Relaxed structures: amorphous Ge25Sb20In16Se39

A learned potential made each cell by melting and quenching, and DFT then relaxed it at 0 K.

A cell of the glass, with its volume free (25 Ge, 16 In, 20 Sb and 39 Se atoms), relaxed in r2SCAN+rVV10:
100
Lattice="14.1041 0 0 0 14.1041 0 0 0 14.1041" pbc="T T T"
In 2.131 0.765 0.119
Sb 3.585 6.985 0.299
Se 11.448 10.71 0.345
Se 7.634 11.833 0.347
Sb 5.373 9.272 0.727
Sb 2.989 10.902 0.734
Se 12.67 7.386 1.184
Se 0.062 13.602 1.183
Sb 12.168 1.882 1.496
Se 3.777 13.292 1.583
Se 7.24 1.877 1.849
In 6.398 13.498 1.838
Se 6.165 5.308 2.045
In 9.481 11.245 2.048
Sb 0.632 4.415 2.341
Se 10.376 3.709 2.394
Sb 1.612 7.176 2.484
Ge 5.582 3.164 3.17
Sb 3.203 1.828 3.448
Se 0.068 10.8 3.391
Se 10.742 13.054 3.395
In 12.207 5.67 3.461
Sb 2.592 9.98 3.493
Se 9.664 7.39 3.641
Sb 5.816 9.218 3.577
Ge 8.49 9.504 3.801
Ge 5.591 6.617 3.943
In 0.966 13.644 3.958
Se 6.432 13.081 4.415
Ge 2.137 4.027 4.513
Ge 3.202 6.294 4.471
Se 12.838 1.395 4.81
In 10.29 2.523 4.766
In 8.805 0.065 4.909
Ge 4.543 0.692 5.554
Ge 13.662 10.149 5.65
Sb 6.37 2.728 5.715
Ge 9.113 6.605 5.804
Se 12.977 7.829 5.818
Sb 3.318 11.79 5.796
Sb 11.379 11.516 5.901
Se 6.794 6.094 5.958
Ge 7.978 9.97 6.223
Se 10.497 4.68 6.465
Sb 0.438 3.758 6.605
Ge 2.655 7.505 6.568
Ge 12.475 13.911 6.562
Ge 1.732 9.842 6.758
In 5.39 10.23 7.027
Se 8.406 12.409 7.135
Sb 4.414 4.166 7.248
Se 0.561 13.346 7.344
Se 9.319 8.356 7.437
Sb 2.533 2.014 7.639
Ge 1.19 5.994 7.889
Se 4.582 7.852 7.999
Ge 13.447 7.587 8.204
Ge 11.143 1.029 8.294
Sb 7.387 1.304 8.683
Se 11.551 11.095 8.715
Sb 4.89 13.994 8.705
Ge 10.029 12.952 8.905
Se 0.804 9.518 8.997
In 10.014 3.518 9.115
Se 7.822 5.27 9.236
Ge 6.064 3.567 9.258
Ge 11.33 7.094 9.61
Sb 5.992 11.492 9.611
In 13.579 12.641 9.619
Se 12.342 4.725 10.05
Se 2.201 5.722 10.05
Se 12.601 0.944 10.188
In 3.099 8.249 10.279
In 1.182 2.533 10.352
Se 8.607 9.067 10.631
Se 3.892 10.732 10.973
Ge 4.503 0.988 11.079
Se 9.205 12.606 11.107
Ge 8.193 0.712 11.228
Se 4.592 3.408 11.198
Se 2.401 0.072 11.637
In 7.959 6.557 11.584
Se 12.369 8.11 11.673
Se 5.46 7.301 11.756
Ge 9.784 2.575 11.885
Se 14.084 11.754 11.939
Ge 6.159 9.714 12.058
Ge 11.777 4.228 12.376
In 0.546 6.097 12.458
In 10.149 9.406 12.632
Se 6.216 0.404 12.734
Se 1.982 8.474 12.878
Sb 13.714 2.567 13.075
Se 8.126 3.912 13.056
In 12.327 13.028 13.351
Ge 11.578 6.517 13.451
Se 10.474 0.832 13.829
Ge 6.014 2.795 13.751
Se 9.246 7.188 13.896
Sb 2.076 3.661 14.021

A cell of the glass, with its volume free (25 Ge, 16 In, 20 Sb and 39 Se atoms), relaxed in r2SCAN+rVV10:
100
Lattice="14.0283 0 0 0 14.0283 0 0 0 14.0283" pbc="T T T"
Ge 11.266 2.822 0.044
Se 6.248 6.428 0.516
Se 10.279 0.904 0.983
Sb 3.358 3.364 1.339
In 6.655 12.795 1.275
In 8.686 5.718 1.381
Se 13.173 7.894 1.391
Se 0.176 12.913 1.447
Sb 5.351 8.999 1.451
Sb 0.326 4.103 1.577
Se 11.468 4.637 1.706
In 1.278 10.175 1.72
Sb 2.978 7.326 1.967
In 8.351 10.193 2.078
Ge 4.882 5.391 2.297
Se 3.872 11.347 2.27
Sb 8.048 3.17 2.546
Sb 4.524 1.056 2.558
In 12.14 0.177 2.659
Se 10.923 10.953 2.983
In 1.828 0.344 3.069
Se 8.581 7.678 3.233
Se 13.845 2.141 3.441
Ge 12.288 9.049 3.366
Ge 10.592 3.34 3.735
Ge 8.214 13.844 3.711
Sb 6.486 4.667 4.421
Ge 10.617 7.516 4.508
Se 2.26 4.319 4.557
In 0.467 10.112 4.576
Sb 3.473 10.313 4.627
Se 7.657 11.453 4.573
Sb 5.335 8.035 4.732
Se 10.526 0.02 4.755
Ge 5.222 2.33 4.869
Se 0.585 13.003 4.942
Se 0.388 7.273 5.13
Se 10.522 5.284 5.368
In 3.003 6.662 5.648
In 10.25 11.429 5.606
In 13.356 4.154 5.883
Sb 6.908 0.598 6.01
Se 4.165 12.295 6.135
Ge 3.351 3.073 6.259
Se 10.074 8.756 6.53
Se 12.966 10.939 6.772
Se 12.405 1.35 6.941
Ge 1.995 13.146 6.895
Se 8.379 2.359 7.136
Se 6.334 8.997 7.118
In 6.963 11.875 7.324
Se 4.316 4.987 7.532
Ge 0.149 7.749 7.503
Se 2.398 8.747 7.553
Ge 2.124 1.492 7.694
Se 9.584 12.371 8.037
Ge 11.96 9.015 8.239
Se 0.609 5.565 8.505
In 10.343 0.916 8.564
Ge 13.936 2.108 8.655
Sb 0.634 11.625 8.739
Se 7.854 4.982 9.038
In 6.362 2.748 9.188
Ge 2.875 5.568 9.461
Ge 5.871 8.633 9.468
Sb 3.865 1.323 9.708
Sb 11.433 6.397 9.658
Ge 6.142 11.184 9.782
Se 3.71 11.511 9.8
Ge 13.819 13.966 9.826
In 10.317 3.6 9.951
Sb 3.213 8.293 10.041
Se 9.171 9.864 10.511
Se 7.777 0.864 10.646
In 11.795 10.975 10.669
Ge 2.607 3.423 10.802
Se 11.618 13.831 10.801
Sb 6.946 6.572 10.875
Ge 9.426 7.531 10.941
Sb 13.984 3.711 11.196
Sb 13.373 7.929 11.207
Ge 6.595 12.905 11.635
Se 1.412 13.855 11.668
Se 6.088 3.724 12.084
In 3.562 11.496 12.413
Se 9.454 3.639 12.665
Ge 3.842 4.015 12.848
Se 5.497 9.689 12.907
Ge 13.795 12.446 12.925
Ge 7.575 1.88 13.01
Sb 0.434 5.946 13.012
Sb 3.207 6.663 13.039
Se 1.28 10.324 13.025
Se 8.533 12.592 13.022
Ge 8.664 10.131 13.162
Se 4.771 13.715 13.186
Se 10.088 6.972 13.298
Ge 11.937 8.496 13.438
Sb 13.793 2.086 13.566
Se 11.18 10.715 13.585

A cell of the glass, with its volume free (25 Ge, 16 In, 20 Sb and 39 Se atoms), relaxed in r2SCAN+rVV10:
100
Lattice="14.1504 0 0 0 14.1504 0 0 0 14.1504" pbc="T T T"
Se 3.859 10.69 0.2
Se 10.651 13.827 0.165
Se 0.081 9.594 0.259
Se 4.68 1.764 0.408
In 12.788 12.121 0.497
Sb 8.894 11.822 0.792
Ge 2.764 12.871 0.937
Se 7.539 9.102 0.967
Ge 8.272 5.292 1.28
Ge 13.415 7.381 1.343
Sb 2.211 4.655 1.369
In 10.486 1.906 1.56
Ge 5.963 6.174 1.735
Se 7.972 2.858 1.916
Se 1.761 7.138 2.053
Se 11.293 10.19 2.298
In 13.959 2.772 2.515
Se 10.177 5.878 2.661
Se 13.694 13.434 2.665
Ge 6.056 8.387 2.785
In 9.386 8.41 2.811
Sb 3.851 9.915 2.752
Ge 1.489 11.802 2.945
Sb 4.596 4.308 3.007
Se 5.289 12.065 3.1
In 5.239 1.111 3.541
Sb 8.736 13.111 3.456
Se 2.316 1.565 3.656
Se 11.189 2.178 4.045
Sb 0.03 9.909 4.308
Ge 10.805 11.626 4.277
Se 7.429 5.54 4.73
Ge 7.559 9.016 4.668
Ge 7.049 11.454 4.667
Se 13.822 4.859 4.788
Sb 3.779 6.411 4.767
In 9.365 3.84 5.073
In 12.266 7.594 5.21
Sb 13.175 12.544 5.229
Sb 2.127 12.616 5.463
Ge 2.203 2.56 5.78
Ge 1.804 4.995 5.832
Sb 2.428 9.824 5.907
Se 10.272 10.045 6.077
In 9.98 0.093 6.163
Se 7.819 1.987 6.263
Se 0.31 1.348 6.682
Se 10.846 5.392 6.738
Sb 5.764 5.688 6.764
Ge 6.838 8.163 6.894
In 4.349 13.68 6.948
In 12.823 3.551 7.092
Sb 6.817 12.296 7.199
Se 3.982 2.181 7.328
Sb 5.149 10.006 7.846
Se 13.614 7.413 8
Se 11.059 1.825 8.083
Ge 1.359 5.922 8.073
Se 13.176 11.632 8.105
Ge 10.602 11.339 8.204
In 0.915 9.615 8.3
Ge 8.643 2.535 8.511
Ge 9.118 5.1 8.46
Ge 8.543 7.561 8.614
In 1.579 1.611 9.038
Se 3.234 6.845 9.109
Se 0.235 4.13 9.248
Se 2.757 13.14 9.22
Sb 10.747 8.829 9.472
Se 6.188 0.672 9.863
Se 7.792 11.334 10.297
Se 10.5 4.766 10.509
In 13.935 12.452 10.568
Se 9.883 14.007 10.614
Se 13.582 0.888 10.717
Sb 5.649 9.905 10.705
Sb 7.186 7.446 10.898
Se 1.308 10.276 10.91
Ge 4.173 14.117 10.992
Se 2.94 2.037 11.301
Ge 7.67 13.529 11.282
In 9.898 2.291 11.456
Ge 12.515 6.973 11.482
Sb 1.591 6.582 11.728
Sb 9.256 9.272 11.919
Ge 13.485 9.331 12.084
Se 11.99 11.295 12.097
Se 7.471 3.27 12.19
Ge 0.804 1.481 12.758
Sb 3.543 4.826 12.952
In 9.498 5.174 13.079
Se 10.803 7.525 13.3
Se 1.005 13.138 13.318
Se 13.777 5.866 13.506
Sb 5.168 7.04 13.526
Ge 4.613 13.631 13.512
Se 11.349 3.191 13.561
Ge 7.121 13.501 13.698
In 2.601 8.317 13.823
Ge 7.021 1.833 14.027

A cell of the glass, with its volume free (25 Ge, 16 In, 20 Sb and 39 Se atoms), relaxed in r2SCAN+rVV10:
100
Lattice="14.0376 0 0 0 14.0376 0 0 0 14.0376" pbc="T T T"
Ge 6.804 1.528 0.438
In 9.482 11.13 0.795
Ge 9.261 1.584 0.937
Sb 11.968 6.517 1.009
In 3.431 6.618 1.239
Ge 3.15 13.485 1.231
Se 13.789 0.323 1.361
Sb 3.372 2.128 1.697
Ge 5.11 9.899 1.728
Sb 12.87 3.865 1.921
Sb 9.14 6.105 1.859
Se 11.894 10.769 1.928
Ge 1.015 12.293 1.886
Se 2.505 9.055 2.075
Se 5.087 12.353 2.309
Se 9.384 13.595 2.292
In 6.677 4.424 2.485
Se 8.098 9.857 2.628
Sb 10.099 3.433 2.702
Sb 5.952 1.632 2.946
In 12.064 13.38 3.045
Se 4.648 5.836 3.41
Se 1.025 5.811 3.724
Se 2.025 2.172 3.986
Ge 1.641 8.023 4.106
Ge 9.701 7.149 4.35
Se 13.584 9.068 4.373
In 8.329 11.436 4.678
Se 0.399 12.956 4.706
Se 12.05 1.715 4.815
In 3.769 11.886 4.795
In 2.911 4.48 5.083
Se 11.602 5.529 5.148
Se 7.768 5.608 5.121
Ge 3.854 0.821 5.225
Se 5.427 8.961 5.202
Se 10.793 12.305 5.405
Ge 9.677 4.062 5.825
Se 8.187 1.341 5.897
Ge 3.255 8.33 5.983
Ge 10.43 0.562 6.131
In 0.203 10.847 6.173
Sb 6.587 13.228 6.19
Se 4.871 2.894 6.36
In 0.203 0.966 6.47
Se 8.609 9.482 6.604
Sb 11.987 7.723 6.78
Se 3.621 6.236 7.129
In 6.321 6.648 7.104
Se 0.932 3.445 7.239
Ge 6.282 10.317 7.254
Se 2.681 13.971 7.309
Se 2.488 10.109 7.44
Se 0.259 6.793 7.557
In 10.221 11.128 7.888
In 3.073 2.336 8.244
Ge 9.685 4.911 8.189
Se 12.699 10.267 8.23
Ge 10.948 0.697 8.503
Se 13.191 13.9 8.679
Se 5.983 8.535 8.873
Ge 7.036 13.476 8.901
Se 7.358 4.843 9.007
Se 10.645 6.941 9.007
In 0.902 8.683 9.292
Sb 11.19 3.147 9.542
In 13.873 4.913 9.923
Se 5.533 11.806 9.858
Sb 9.504 12.951 9.891
Sb 6.29 1.628 10.443
Se 3.17 7.817 10.583
Sb 2.567 13.21 10.691
Se 3.594 1.963 10.764
Sb 8.304 8.863 10.766
Se 1.168 10.865 11.004
Ge 7.515 6.185 11.077
Sb 2.77 5.303 11.262
Se 13.319 7.876 11.301
In 11.422 9.953 11.255
In 14.008 0.124 11.423
Sb 9.227 2.246 11.369
Ge 6.413 10.549 11.762
Se 0.349 2.584 12.224
Ge 5.362 5.587 12.204
Sb 11.563 5.421 12.383
Ge 2.462 9.325 12.396
Sb 11.672 12.814 12.446
Ge 6.051 0.016 12.667
Se 7.779 12.296 12.826
Sb 8.857 4.691 12.855
Ge 3.851 12.927 12.999
Ge 10.874 1.216 13.201
Se 9.642 8.892 13.182
Ge 4.435 10.531 13.329
Ge 12.413 3.099 13.447
Ge 0.421 8.211 13.462
Sb 1.317 5.612 13.724
Se 5.547 7.306 13.821
Se 5.765 3.713 13.949
Sb 13.509 10.977 13.911

A cell of the glass, with its volume free (25 Ge, 16 In, 20 Sb and 39 Se atoms), relaxed in r2SCAN+rVV10:
100
Lattice="14.0431 0 0 0 14.0431 0 0 0 14.0431" pbc="T T T"
Se 13.839 5.067 0.01
Ge 11.455 5.301 0.021
Sb 7.393 5.81 0.01
Sb 8.43 2.226 0.379
Sb 5.529 3.631 0.48
Sb 12.03 1.47 0.6
In 6.774 9.949 0.619
Ge 2.121 1.964 0.7
Se 5.404 7.756 0.655
Se 1.926 9.195 0.743
Ge 0.349 0.202 0.819
Sb 2.906 4.937 0.847
In 3.036 11.784 0.753
Se 4.101 0.496 0.978
Sb 8.074 13.579 1.272
Sb 10.879 12.996 1.585
Se 9.173 10.301 1.765
In 12.644 10.006 1.94
Se 11.08 5.11 2.517
In 3.361 7.35 2.46
In 9.039 7.383 2.47
Ge 9.364 3.423 2.718
Se 5.625 11.169 2.761
Se 0.136 13.16 2.97
In 13.069 3.092 3.126
Ge 5.715 3.789 3.232
Ge 2.346 12.219 3.28
Se 0.561 5.453 3.376
In 3.844 0.311 3.672
Ge 8.154 0.301 3.884
Se 7.752 4.835 3.95
Ge 4.964 9.121 4.03
In 7.961 10.675 4.033
Se 1.385 8.597 4.089
Se 11.216 8.577 4.064
Se 1.759 2.129 4.165
Sb 10.451 1.609 4.435
Se 5.976 1.63 4.537
Se 4.263 5.317 4.611
Se 7.12 8.365 4.885
Ge 2.026 4.421 5.025
In 13.255 7.332 5.059
Ge 1.839 10.678 5.131
Se 8.241 12.677 5.603
Se 4.249 10.775 5.797
In 0.348 0.624 5.961
Sb 12.301 12.691 6.035
Se 12.801 4.868 6.21
Sb 8.774 2.736 6.604
In 10.369 9.421 6.941
Se 9.604 6.533 7.087
Se 2.426 13.406 7.055
Sb 6.919 5.28 7.335
Ge 1.008 4.686 7.393
Se 3.149 7.341 7.442
Se 13.148 8.667 7.393
Sb 0.349 11.038 7.389
Se 4.411 3.745 7.737
Se 5.601 0.26 7.777
Se 0.351 2.361 8.135
Ge 11.301 5.214 8.085
In 4.448 9.489 8.062
Ge 7.875 0.88 8.405
Se 10.564 2.99 8.511
Sb 11.638 13.729 8.697
Ge 4.645 5.986 8.838
Se 6.892 9.005 8.778
Ge 2.057 0.75 8.973
Sb 9.006 12.51 9.026
Ge 4.34 1.807 9.209
Ge 0.673 6.891 9.221
Se 3.494 11.199 9.844
Sb 7.993 4.823 9.932
Se 12.995 11.939 9.992
Se 12.558 5.662 10.081
Se 10.693 8.653 10.149
In 5.927 12.869 10.344
Ge 7.62 2.256 10.465
Se 2.104 5.165 10.636
Ge 6.275 8.537 11.012
Se 0.632 8.885 11.076
In 0.57 13.933 11.13
Sb 5.808 5.936 11.549
Sb 12.208 1.573 11.712
Sb 5.282 1.685 11.668
In 14.012 3.842 11.746
Ge 4.279 9.887 11.69
Ge 9.453 1.508 11.958
Ge 9.751 7.416 11.955
In 12.26 9.629 12.04
Sb 8.873 12.852 11.958
Se 2.015 2.008 12.258
Ge 9.544 4.825 12.285
Se 8.123 9.372 12.328
Ge 3.252 6.137 12.52
Ge 2.446 8.494 12.602
Sb 11.567 12.316 12.869
Se 5.144 11.591 13.147
Se 0.817 12.366 13.326
Se 11.237 7.826 13.94

A cell of the glass, with its volume free (25 Ge, 16 In, 20 Sb and 39 Se atoms), relaxed in r2SCAN+rVV10:
100
Lattice="14.0738 0 0 0 14.0738 0 0 0 14.0738" pbc="T T T"
Ge 10.013 9.062 0.004
Ge 8.698 13.447 0.252
In 3.702 13.753 0.356
Se 3.023 7.211 0.638
Se 13.265 6.764 1.016
In 12.111 0.179 1.125
Se 6.344 8.254 1.05
Se 6.794 12.192 1.067
Ge 1.533 10.553 1.193
Se 6.013 1.722 1.461
In 8.188 10.033 1.751
Se 3.886 10.768 1.773
Sb 2.552 3.344 1.876
Sb 5.307 4.173 2.01
Ge 1.105 7.727 2.239
Se 12.565 11.824 2.273
Ge 8.648 6.904 2.423
Se 9.648 0.124 2.471
Se 13.051 2.274 2.477
Ge 4.346 8.45 2.521
Se 8.706 4.451 2.838
Ge 0.878 12.569 2.795
Sb 1.138 5.294 3.509
Se 10.829 7.721 3.515
Se 3.853 14.053 3.68
Ge 0.281 0.81 3.853
Ge 2.516 1.915 4.147
In 10.505 2.434 4.204
Se 8.888 10.689 4.175
In 12.042 5.273 4.279
In 13.345 9.044 4.27
In 10.974 12.576 4.296
Se 7.227 7.414 4.629
Ge 5.771 3.576 4.659
Se 7.225 1.715 4.813
Se 1.365 11.165 4.877
Ge 7.767 5.052 4.981
Sb 3.311 5.955 5.231
Ge 9.46 8.496 5.482
Se 12.735 0.282 5.554
Se 4.943 10.334 5.562
Sb 7.122 12.589 5.568
In 3.478 12.656 5.904
Sb 3.622 3.272 6.222
Se 11.667 10.925 6.368
Se 9.307 13.872 6.361
Sb 13.002 6.939 6.75
Sb 9.68 5.513 6.81
In 13.982 12.222 6.881
Sb 13.526 4.093 7.021
Sb 1.709 7.478 7.092
Se 1.75 0.041 7.343
Sb 7.007 10.285 7.34
Sb 10.834 3.031 7.548
Se 5.492 13.818 7.513
In 7.579 1.955 7.573
Ge 4.156 8.894 7.649
Ge 10.92 12.878 7.96
Sb 7.259 5.322 8.379
Se 3.347 10.834 8.931
Ge 5.542 11.858 9.002
Se 9.315 11.431 9.171
Se 13.979 10.875 9.25
Ge 1.813 6.215 9.462
Se 3.576 2.233 9.596
Sb 0.404 3.983 9.736
Ge 2.588 14.028 9.71
Sb 4.283 5.216 9.807
Se 10.89 7.676 9.861
Sb 7.738 7.713 9.992
In 11.548 10.223 9.979
Ge 10.355 3.477 10.16
Se 4.996 7.721 10.281
Se 0.226 0.622 10.467
Ge 7.97 4.078 10.672
Se 10.684 1.161 10.831
Sb 6.777 1.644 11.228
Ge 12.34 4.642 11.203
Se 1.177 7.761 11.16
Sb 5.847 12.672 11.525
In 0.003 12.369 11.679
In 8.782 12.359 11.752
Ge 4.157 2.121 12.011
Ge 11.745 6.961 11.985
Se 4.26 4.63 12.338
Se 8.476 9.717 12.297
Se 11.642 11.568 12.273
Sb 7.492 6.119 12.411
In 3.374 8.788 12.422
Ge 1.007 1.947 12.511
Se 2.051 11.198 12.837
Ge 11.067 1.612 13.149
In 1.301 5.412 13.109
Se 12.823 3.319 13.178
In 5.716 10.244 13.214
Se 9.845 6.595 13.643
Sb 12.741 8.906 13.59
Ge 7.619 1.541 13.754
Se 0.537 0.009 13.993
Se 9.398 3.128 13.965
